Relaxed crystal structures

CsSbH (C2/m), relaxed in r2SCAN+rVV10:
{"group": "I2/m", "cell": {"a": 9.097, "b": 6.071, "c": 8.778, "beta": 89.39}, "sites": [["Cs", "4i", 0.2699, 0, 0.4993], ["Sb", "4i", 1.0036, 0, 0.1622], ["H", "4i", 0.1939, 0, 0.1551]]}

CsNaSb (C2/m), relaxed in r2SCAN+rVV10:
{"group": "I2/m", "cell": {"a": 9.074, "b": 5.632, "c": 9.659, "beta": 85.57}, "sites": [["Cs", "4i", 0.4346, 0, 0.2592], ["Na", "4i", 0.2162, 0, 0.6312], ["Sb", "4i", 0.1582, 0, 0.96]]}

SbOSe (C2/m), relaxed in r2SCAN+rVV10:
{"group": "C2/m", "cell": {"a": 11.356, "b": 4.203, "c": 5.775, "beta": 98.15}, "sites": [["Sb", "4i", 0.2385, 0, 0.2699], ["O", "4i", 0.2602, 0, 0.6186], ["Se", "4i", 0.0059, 0, 0.2083]]}

CsSbAs (Fmmm), relaxed in r2SCAN+rVV10:
{"group": "Fmmm", "cell": {"a": 9.964, "b": 9.261, "c": 11.81}, "sites": [["Cs", "8i", 0, 0, 0.2975], ["Sb", "8g", 0.1821, 0, 0], ["As", "8h", 0, 0.1969, 0]]}

CsBiSb (Fmmm), relaxed in r2SCAN+rVV10:
{"group": "Fmmm", "cell": {"a": 10.008, "b": 9.761, "c": 12.435}, "sites": [["Cs", "8i", 0, 0, 0.2854], ["Bi", "8g", 0.2031, 0, 0], ["Sb", "8h", 0, 0.2065, 0]]}

CsHgSb (I4/mmm), relaxed in r2SCAN+rVV10:
{"group": "I4/mmm", "cell": {"a": 13.033, "c": 7.822}, "sites": [["Cs", "8j", 0.2023, 0.5, 0], ["Hg", "8h", 0.1428, 0.1428, 0], ["Sb", "8i", 0.2905, 0, 0]]}

CsBeSb (I4/mmm), relaxed in r2SCAN+rVV10:
{"group": "I4/mmm", "cell": {"a": 9.188, "c": 10.856}, "sites": [["Cs", "4d", 0, 0.5, 0.25], ["Cs", "4e", 0, 0, 0.3], ["Be", "8i", 0.217, 0, 0], ["Sb", "8h", 0.2458, 0.2458, 0]]}

CsHgSb (Cmcm), relaxed in r2SCAN+rVV10:
{"group": "Cmcm", "cell": {"a": 7.714, "b": 9.172, "c": 7.392}, "sites": [["Cs", "4c", 0, 0.6341, 0.25], ["Hg", "4a", 0, 0, 0], ["Sb", "4c", 0, 0.2133, 0.25]]}

CsHgSb (I4/mmm), relaxed in r2SCAN:
{"group": "I4/mmm", "cell": {"a": 13.359, "c": 7.908}, "sites": [["Cs", "8j", 0.193, 0.5, 0], ["Hg", "8h", 0.1404, 0.1404, 0], ["Sb", "8i", 0.2843, 0, 0]]}

CsZnSb (I4/mmm), relaxed in r2SCAN+rVV10:
{"group": "I4/mmm", "cell": {"a": 12.623, "c": 7.801}, "sites": [["Cs", "8j", 0.2055, 0.5, 0], ["Zn", "8h", 0.1319, 0.1319, 0], ["Sb", "8i", 0.2788, 0, 0]]}

CsHgSb (C2/m), relaxed in r2SCAN+rVV10:
{"group": "I2/m", "cell": {"a": 11.097, "b": 11.345, "c": 8.888, "beta": 74.04}, "sites": [["Cs", "4h", 0.5, 0.2091, 0], ["Cs", "4i", 0.2901, 0.5, 0.7914], ["Hg", "8j", 0.1278, 0.1512, 0.1165], ["Sb", "4i", 0.2465, 0, 0.2627], ["Sb", "4g", 0, 0.3112, 0]]}
